Relaxed structures from a DFT study of SiH4 adsorbed on fluorinated rutile GeO2(110), with 5.6 terminal F and 5.6 bridging F per nm²

They can include metastable forms and reference structures, such as a clean host or a free molecule. Learned potentials proposed many of the starting structures, and made any amorphous part.

A slab (F24Ge48H4O84Si), relaxed in r2SCAN+rVV10 with the first 78 atoms held:
161
Lattice="10.6193 0 0 3.3333 10.0826 0 0 0 30" pbc="T T F"
F 0.001 0 5
F 2.326 1.68 5
F 4.652 3.361 5
F 6.977 5.042 5
F 9.302 6.722 5
F 11.627 8.402 5
F 6.473 0.841 5.663
F 8.798 2.521 5.663
F 11.123 4.201 5.662
F 2.83 5.882 5.662
F 5.155 7.562 5.662
F 7.481 9.243 5.663
Ge 0 0.001 6.717
Ge 2.326 1.681 6.717
Ge 4.651 3.361 6.717
Ge 6.977 5.042 6.717
Ge 9.302 6.722 6.717
Ge 11.627 8.403 6.717
O 8.725 0.173 6.83
O 4.22 1.508 6.831
O 11.05 1.853 6.83
O 6.546 3.189 6.831
O 2.756 3.534 6.83
O 8.871 4.869 6.831
O 5.082 5.214 6.83
O 11.197 6.55 6.83
O 7.407 6.895 6.83
O 2.903 8.23 6.83
O 9.733 8.575 6.83
O 5.228 9.91 6.83
Ge 5.31 0.001 6.934
Ge 7.635 1.681 6.933
Ge 9.961 3.361 6.933
Ge 1.667 5.042 6.933
Ge 3.992 6.722 6.933
Ge 6.318 8.403 6.933
O 6.473 0.841 8.081
O 8.798 2.521 8.082
O 11.123 4.201 8.081
O 2.829 5.882 8.081
O 5.155 7.562 8.081
O 7.48 9.243 8.081
O 0.001 0 8.687
O 2.326 1.681 8.687
O 4.651 3.361 8.687
O 6.977 5.042 8.687
O 9.302 6.722 8.687
O 11.628 8.402 8.687
Ge 1.163 0.841 9.883
Ge 3.489 2.521 9.883
Ge 5.814 4.201 9.883
Ge 8.139 5.882 9.883
Ge 10.465 7.562 9.883
Ge 12.79 9.243 9.883
O 8.341 0.704 9.957
Ge 6.473 0.841 10.008
O 4.604 0.977 9.957
O 10.666 2.385 9.957
Ge 8.798 2.521 10.009
O 6.93 2.657 9.957
O 2.373 4.065 9.957
Ge 11.123 4.201 10.009
O 9.255 4.338 9.958
O 4.698 5.745 9.957
Ge 2.83 5.882 10.008
O 11.581 6.018 9.957
O 7.023 7.426 9.957
Ge 5.155 7.562 10.008
O 3.287 7.699 9.958
O 9.349 9.106 9.957
Ge 7.481 9.243 10.008
O 5.612 9.379 9.957
O 0 0.001 11.112
O 2.326 1.681 11.112
O 4.651 3.361 11.112
O 6.976 5.042 11.112
O 9.302 6.722 11.112
O 11.627 8.403 11.112
O 6.472 0.841 11.884
O 8.798 2.522 11.885
O 11.123 4.202 11.885
O 2.829 5.882 11.885
O 5.155 7.562 11.885
O 7.48 9.243 11.884
Ge 0 0.001 12.988
O 8.751 0.137 13.038
O 4.194 1.545 13.04
Ge 2.325 1.681 12.988
O 11.076 1.818 13.038
O 6.519 3.225 13.04
Ge 4.651 3.361 12.988
O 2.783 3.498 13.038
O 8.845 4.906 13.04
Ge 6.976 5.042 12.988
O 5.108 5.178 13.039
O 11.17 6.586 13.04
Ge 9.302 6.723 12.988
O 7.434 6.858 13.039
O 2.876 8.267 13.039
Ge 11.627 8.403 12.988
O 9.759 8.539 13.038
O 5.202 9.947 13.04
Ge 5.31 0 13.113
Ge 7.635 1.681 13.112
Ge 9.961 3.362 13.112
Ge 1.667 5.042 13.113
Ge 3.992 6.722 13.112
Ge 6.317 8.403 13.112
O 6.473 0.84 14.308
O 8.798 2.52 14.307
O 11.124 4.201 14.308
O 2.83 5.882 14.308
O 5.155 7.562 14.308
O 7.481 9.242 14.308
O 10.617 0.002 14.913
O 2.324 1.683 14.914
O 4.649 3.363 14.914
O 6.975 5.043 14.914
O 9.301 6.724 14.914
O 11.626 8.405 14.914
Ge 1.163 0.841 16.06
Ge 3.487 2.522 16.062
Ge 5.813 4.203 16.061
Ge 8.138 5.883 16.061
Ge 10.464 7.563 16.061
Ge 12.789 9.244 16.063
O 8.367 0.67 16.171
O 4.577 1.014 16.164
O 10.69 2.349 16.168
O 6.902 2.695 16.162
O 2.398 4.03 16.168
O 9.228 4.376 16.162
O 4.723 5.711 16.167
O 11.553 6.055 16.164
O 7.049 7.391 16.166
O 3.259 7.735 16.164
O 9.374 9.072 16.167
O 5.587 9.416 16.162
Ge 6.471 0.842 16.278
Ge 8.797 2.523 16.272
Ge 11.123 4.202 16.278
Ge 2.828 5.883 16.278
Ge 5.154 7.564 16.277
Ge 7.48 9.244 16.277
F 2.325 1.682 17.331
F 4.651 3.362 17.332
F 6.976 5.042 17.332
F 9.301 6.722 17.332
F 11.625 8.4 17.331
F 3.34 10.08 17.326
F 6.469 0.848 17.996
F 8.788 2.536 17.992
F 11.119 4.203 17.995
F 2.827 5.884 17.994
F 5.152 7.567 17.994
F 7.479 9.245 17.994
H 12.272 10.063 19.557
H 10.837 1.459 19.829
Si 9.628 0.909 20.488
H 8.713 2.007 20.867
H 10.037 0.154 21.696

A slab (F24Ge48H4O84Si), relaxed in r2SCAN+rVV10 with the first 78 atoms held:
161
Lattice="10.6193 0 0 3.3333 10.0826 0 0 0 30" pbc="T T F"
F 0.001 0 5
F 2.326 1.68 5
F 4.652 3.361 5
F 6.977 5.042 5
F 9.302 6.722 5
F 11.627 8.402 5
F 6.473 0.841 5.663
F 8.798 2.521 5.663
F 11.123 4.201 5.662
F 2.83 5.882 5.662
F 5.155 7.562 5.662
F 7.481 9.243 5.663
Ge 0 0.001 6.717
Ge 2.326 1.681 6.717
Ge 4.651 3.361 6.717
Ge 6.977 5.042 6.717
Ge 9.302 6.722 6.717
Ge 11.627 8.403 6.717
O 8.725 0.173 6.83
O 4.22 1.508 6.831
O 11.05 1.853 6.83
O 6.546 3.189 6.831
O 2.756 3.534 6.83
O 8.871 4.869 6.831
O 5.082 5.214 6.83
O 11.197 6.55 6.83
O 7.407 6.895 6.83
O 2.903 8.23 6.83
O 9.733 8.575 6.83
O 5.228 9.91 6.83
Ge 5.31 0.001 6.934
Ge 7.635 1.681 6.933
Ge 9.961 3.361 6.933
Ge 1.667 5.042 6.933
Ge 3.992 6.722 6.933
Ge 6.318 8.403 6.933
O 6.473 0.841 8.081
O 8.798 2.521 8.082
O 11.123 4.201 8.081
O 2.829 5.882 8.081
O 5.155 7.562 8.081
O 7.48 9.243 8.081
O 0.001 0 8.687
O 2.326 1.681 8.687
O 4.651 3.361 8.687
O 6.977 5.042 8.687
O 9.302 6.722 8.687
O 11.628 8.402 8.687
Ge 1.163 0.841 9.883
Ge 3.489 2.521 9.883
Ge 5.814 4.201 9.883
Ge 8.139 5.882 9.883
Ge 10.465 7.562 9.883
Ge 12.79 9.243 9.883
O 8.341 0.704 9.957
Ge 6.473 0.841 10.008
O 4.604 0.977 9.957
O 10.666 2.385 9.957
Ge 8.798 2.521 10.009
O 6.93 2.657 9.957
O 2.373 4.065 9.957
Ge 11.123 4.201 10.009
O 9.255 4.338 9.958
O 4.698 5.745 9.957
Ge 2.83 5.882 10.008
O 11.581 6.018 9.957
O 7.023 7.426 9.957
Ge 5.155 7.562 10.008
O 3.287 7.699 9.958
O 9.349 9.106 9.957
Ge 7.481 9.243 10.008
O 5.612 9.379 9.957
O 0 0.001 11.112
O 2.326 1.681 11.112
O 4.651 3.361 11.112
O 6.976 5.042 11.112
O 9.302 6.722 11.112
O 11.627 8.403 11.112
O 6.472 0.841 11.884
O 8.798 2.521 11.885
O 11.123 4.202 11.885
O 2.829 5.882 11.885
O 5.155 7.563 11.885
O 7.48 9.243 11.884
Ge 0 0.001 12.988
O 8.751 0.137 13.039
O 4.194 1.545 13.04
Ge 2.325 1.681 12.988
O 11.076 1.817 13.039
O 6.519 3.225 13.039
Ge 4.651 3.362 12.988
O 2.782 3.498 13.038
O 8.845 4.906 13.04
Ge 6.976 5.042 12.988
O 5.108 5.179 13.038
O 11.17 6.586 13.04
Ge 9.302 6.723 12.988
O 7.433 6.859 13.038
O 2.876 8.267 13.04
Ge 11.627 8.403 12.988
O 9.759 8.539 13.039
O 5.202 9.947 13.04
Ge 5.31 0.001 13.112
Ge 7.635 1.681 13.112
Ge 9.96 3.361 13.113
Ge 1.666 5.042 13.112
Ge 3.993 6.723 13.111
Ge 6.318 8.403 13.112
O 6.473 0.841 14.308
O 8.798 2.521 14.308
O 11.124 4.201 14.308
O 2.83 5.882 14.308
O 5.155 7.562 14.308
O 7.481 9.242 14.308
O 10.618 0.003 14.914
O 2.323 1.683 14.913
O 4.65 3.364 14.913
O 6.974 5.043 14.914
O 9.3 6.724 14.914
O 11.626 8.405 14.914
Ge 1.162 0.843 16.062
Ge 3.487 2.522 16.059
Ge 5.813 4.203 16.064
Ge 8.138 5.883 16.061
Ge 10.463 7.564 16.061
Ge 12.789 9.245 16.061
O 8.366 0.67 16.167
O 4.577 1.013 16.162
O 10.692 2.35 16.168
O 6.902 2.696 16.164
O 2.398 4.032 16.168
O 9.229 4.375 16.163
O 4.722 5.71 16.171
O 11.553 6.056 16.163
O 7.048 7.391 16.167
O 3.259 7.736 16.162
O 9.374 9.072 16.167
O 5.585 9.417 16.164
Ge 6.471 0.843 16.277
Ge 8.797 2.523 16.278
Ge 11.123 4.203 16.278
Ge 2.828 5.884 16.272
Ge 5.154 7.565 16.278
Ge 7.479 9.244 16.277
F 10.618 0.001 17.332
F 2.324 1.682 17.331
F 4.649 3.354 17.327
F 6.981 5.044 17.331
F 9.302 6.723 17.332
F 11.628 8.404 17.332
F 6.468 0.845 17.994
F 8.795 2.525 17.995
F 11.123 4.207 17.995
F 2.82 5.895 17.992
F 5.149 7.567 17.995
F 7.478 9.245 17.994
H 5.331 4.947 19.459
H 3.282 3.772 19.976
Si 4.28 4.742 20.486
H 3.63 6.033 20.795
H 4.913 4.186 21.705

A slab (F24Ge48H4O84Si), relaxed in r2SCAN+rVV10 with the first 78 atoms held:
161
Lattice="10.6193 0 0 3.3333 10.0826 0 0 0 30" pbc="T T F"
F 0.001 0 5
F 2.326 1.68 5
F 4.652 3.361 5
F 6.977 5.042 5
F 9.302 6.722 5
F 11.627 8.402 5
F 6.473 0.841 5.663
F 8.798 2.521 5.663
F 11.123 4.201 5.662
F 2.83 5.882 5.662
F 5.155 7.562 5.662
F 7.481 9.243 5.663
Ge 0 0.001 6.717
Ge 2.326 1.681 6.717
Ge 4.651 3.361 6.717
Ge 6.977 5.042 6.717
Ge 9.302 6.722 6.717
Ge 11.627 8.403 6.717
O 8.725 0.173 6.83
O 4.22 1.508 6.831
O 11.05 1.853 6.83
O 6.546 3.189 6.831
O 2.756 3.534 6.83
O 8.871 4.869 6.831
O 5.082 5.214 6.83
O 11.197 6.55 6.83
O 7.407 6.895 6.83
O 2.903 8.23 6.83
O 9.733 8.575 6.83
O 5.228 9.91 6.83
Ge 5.31 0.001 6.934
Ge 7.635 1.681 6.933
Ge 9.961 3.361 6.933
Ge 1.667 5.042 6.933
Ge 3.992 6.722 6.933
Ge 6.318 8.403 6.933
O 6.473 0.841 8.081
O 8.798 2.521 8.082
O 11.123 4.201 8.081
O 2.829 5.882 8.081
O 5.155 7.562 8.081
O 7.48 9.243 8.081
O 0.001 0 8.687
O 2.326 1.681 8.687
O 4.651 3.361 8.687
O 6.977 5.042 8.687
O 9.302 6.722 8.687
O 11.628 8.402 8.687
Ge 1.163 0.841 9.883
Ge 3.489 2.521 9.883
Ge 5.814 4.201 9.883
Ge 8.139 5.882 9.883
Ge 10.465 7.562 9.883
Ge 12.79 9.243 9.883
O 8.341 0.704 9.957
Ge 6.473 0.841 10.008
O 4.604 0.977 9.957
O 10.666 2.385 9.957
Ge 8.798 2.521 10.009
O 6.93 2.657 9.957
O 2.373 4.065 9.957
Ge 11.123 4.201 10.009
O 9.255 4.338 9.958
O 4.698 5.745 9.957
Ge 2.83 5.882 10.008
O 11.581 6.018 9.957
O 7.023 7.426 9.957
Ge 5.155 7.562 10.008
O 3.287 7.699 9.958
O 9.349 9.106 9.957
Ge 7.481 9.243 10.008
O 5.612 9.379 9.957
O 0 0.001 11.112
O 2.326 1.681 11.112
O 4.651 3.361 11.112
O 6.976 5.042 11.112
O 9.302 6.722 11.112
O 11.627 8.403 11.112
O 6.472 0.841 11.885
O 8.798 2.521 11.885
O 11.123 4.202 11.885
O 2.829 5.882 11.885
O 5.155 7.563 11.885
O 7.48 9.243 11.885
Ge 0 0.001 12.988
O 8.751 0.137 13.039
O 4.194 1.545 13.04
Ge 2.325 1.681 12.988
O 11.077 1.817 13.039
O 6.519 3.225 13.039
Ge 4.651 3.361 12.988
O 2.782 3.498 13.038
O 8.845 4.906 13.04
Ge 6.976 5.042 12.988
O 5.108 5.178 13.038
O 11.17 6.586 13.04
Ge 9.302 6.722 12.988
O 7.434 6.858 13.038
O 2.876 8.267 13.04
Ge 11.627 8.403 12.988
O 9.759 8.539 13.039
O 5.202 9.947 13.04
Ge 5.31 0.001 13.112
Ge 7.635 1.681 13.113
Ge 9.961 3.361 13.113
Ge 1.666 5.041 13.112
Ge 3.993 6.723 13.111
Ge 6.318 8.403 13.113
O 6.473 0.84 14.308
O 8.798 2.521 14.308
O 11.124 4.201 14.309
O 2.83 5.881 14.307
O 5.155 7.561 14.308
O 7.481 9.242 14.308
O 10.618 0.003 14.914
O 2.324 1.683 14.914
O 4.649 3.363 14.912
O 6.975 5.044 14.914
O 9.3 6.724 14.914
O 11.626 8.404 14.914
Ge 1.163 0.842 16.062
Ge 3.488 2.522 16.062
Ge 5.814 4.202 16.061
Ge 8.138 5.883 16.062
Ge 10.463 7.564 16.061
Ge 12.789 9.244 16.061
O 8.366 0.669 16.167
O 4.577 1.013 16.163
O 10.692 2.35 16.168
O 6.904 2.694 16.163
O 2.399 4.031 16.17
O 9.228 4.375 16.165
O 4.722 5.71 16.169
O 11.553 6.055 16.162
O 7.048 7.391 16.168
O 3.26 7.737 16.162
O 9.374 9.071 16.167
O 5.585 9.416 16.164
Ge 6.472 0.842 16.277
Ge 8.797 2.522 16.278
Ge 11.123 4.203 16.279
Ge 2.828 5.884 16.271
Ge 5.154 7.563 16.279
Ge 7.479 9.244 16.277
F 0 0.001 17.332
F 2.325 1.68 17.332
F 4.656 3.356 17.326
F 6.977 5.042 17.332
F 9.302 6.723 17.332
F 11.627 8.403 17.332
F 6.47 0.845 17.994
F 8.796 2.523 17.994
F 11.121 4.207 17.996
F 2.819 5.898 17.992
F 5.15 7.565 17.996
F 7.479 9.245 17.994
H 3.038 3.434 19.642
H 4.993 4.861 19.716
Si 3.822 4.371 20.484
H 2.974 5.511 20.892
H 4.304 3.646 21.684

A slab (F24Ge48H4O84Si), relaxed in r2SCAN+rVV10 with the first 78 atoms held:
161
Lattice="10.6193 0 0 3.3333 10.0826 0 0 0 30" pbc="T T F"
F 0.001 0 5
F 2.326 1.68 5
F 4.652 3.361 5
F 6.977 5.042 5
F 9.302 6.722 5
F 11.627 8.402 5
F 6.473 0.841 5.663
F 8.798 2.521 5.663
F 11.123 4.201 5.662
F 2.83 5.882 5.662
F 5.155 7.562 5.662
F 7.481 9.243 5.663
Ge 0 0.001 6.717
Ge 2.326 1.681 6.717
Ge 4.651 3.361 6.717
Ge 6.977 5.042 6.717
Ge 9.302 6.722 6.717
Ge 11.627 8.403 6.717
O 8.725 0.173 6.83
O 4.22 1.508 6.831
O 11.05 1.853 6.83
O 6.546 3.189 6.831
O 2.756 3.534 6.83
O 8.871 4.869 6.831
O 5.082 5.214 6.83
O 11.197 6.55 6.83
O 7.407 6.895 6.83
O 2.903 8.23 6.83
O 9.733 8.575 6.83
O 5.228 9.91 6.83
Ge 5.31 0.001 6.934
Ge 7.635 1.681 6.933
Ge 9.961 3.361 6.933
Ge 1.667 5.042 6.933
Ge 3.992 6.722 6.933
Ge 6.318 8.403 6.933
O 6.473 0.841 8.081
O 8.798 2.521 8.082
O 11.123 4.201 8.081
O 2.829 5.882 8.081
O 5.155 7.562 8.081
O 7.48 9.243 8.081
O 0.001 0 8.687
O 2.326 1.681 8.687
O 4.651 3.361 8.687
O 6.977 5.042 8.687
O 9.302 6.722 8.687
O 11.628 8.402 8.687
Ge 1.163 0.841 9.883
Ge 3.489 2.521 9.883
Ge 5.814 4.201 9.883
Ge 8.139 5.882 9.883
Ge 10.465 7.562 9.883
Ge 12.79 9.243 9.883
O 8.341 0.704 9.957
Ge 6.473 0.841 10.008
O 4.604 0.977 9.957
O 10.666 2.385 9.957
Ge 8.798 2.521 10.009
O 6.93 2.657 9.957
O 2.373 4.065 9.957
Ge 11.123 4.201 10.009
O 9.255 4.338 9.958
O 4.698 5.745 9.957
Ge 2.83 5.882 10.008
O 11.581 6.018 9.957
O 7.023 7.426 9.957
Ge 5.155 7.562 10.008
O 3.287 7.699 9.958
O 9.349 9.106 9.957
Ge 7.481 9.243 10.008
O 5.612 9.379 9.957
O 0 0.001 11.112
O 2.326 1.681 11.112
O 4.651 3.361 11.112
O 6.976 5.042 11.112
O 9.302 6.722 11.112
O 11.627 8.403 11.112
O 6.457 0.83 11.896
O 8.784 2.511 11.877
O 11.137 4.212 11.877
O 2.844 5.893 11.896
O 5.155 7.563 11.905
O 7.479 9.243 11.905
Ge 0 0 12.988
Ge 2.326 1.681 12.988
Ge 4.651 3.362 12.994
Ge 9.96 3.361 13.025
Ge 6.976 5.042 12.989
Ge 9.302 6.723 12.989
Ge 11.627 8.403 12.994
O 8.747 0.142 13.067
O 4.192 1.546 13.082
Ge 7.608 1.661 13.091
O 11.069 1.827 13.053
O 6.524 3.22 13.068
O 2.779 3.503 13.067
O 8.852 4.896 13.054
Ge 1.695 5.062 13.09
O 5.11 5.176 13.081
O 11.174 6.58 13.068
Ge 3.999 6.728 13.144
O 7.437 6.853 13.08
O 2.875 8.269 13.082
Ge 6.317 8.403 13.127
O 9.76 8.537 13.081
O 5.197 9.953 13.082
Ge 8.635 10.078 13.143
O 8.813 2.529 14.284
O 11.111 4.19 14.283
O 7.479 9.242 14.35
O 6.486 0.85 14.356
O 2.816 5.872 14.357
O 5.156 7.564 14.35
O 10.597 0.04 14.967
O 2.295 1.714 14.967
O 4.651 3.363 14.967
O 7.004 5.013 14.966
O 9.321 6.687 14.966
O 11.626 8.403 14.967
Ge 1.183 0.812 16.115
Ge 3.497 2.509 16.114
Ge 8.789 2.52 16.098
Ge 5.805 4.218 16.115
Ge 11.127 4.21 16.095
Ge 8.119 5.91 16.118
Ge 10.451 7.575 16.115
Ge 12.799 9.231 16.114
O 4.587 1.012 16.229
O 4.714 5.713 16.231
O 7.043 7.399 16.215
O 3.259 7.727 16.229
O 9.374 9.081 16.231
O 5.591 9.408 16.212
O 8.389 0.708 16.304
Ge 6.468 0.839 16.346
O 6.946 2.704 16.302
O 2.354 4.02 16.305
O 11.53 6.018 16.304
Ge 5.154 7.563 16.316
Ge 7.48 9.243 16.316
O 10.671 2.378 16.373
O 9.249 4.346 16.35
Ge 2.832 5.885 16.35
F 2.334 1.666 17.419
F 4.652 3.363 17.406
F 6.969 5.057 17.416
F 9.288 6.734 17.416
F 11.626 8.404 17.406
F 3.344 10.07 17.419
F 5.153 7.567 18.044
F 7.478 9.246 18.044
F 6.489 0.854 18.082
F 2.811 5.871 18.083
F 8.903 2.618 18.552
F 10.971 4.092 18.62
Si 10.18 2.977 19.462
H 11.031 1.793 19.588
H 8.284 0.198 19.786
H 12.208 10.023 20.16
H 9.69 3.593 20.698
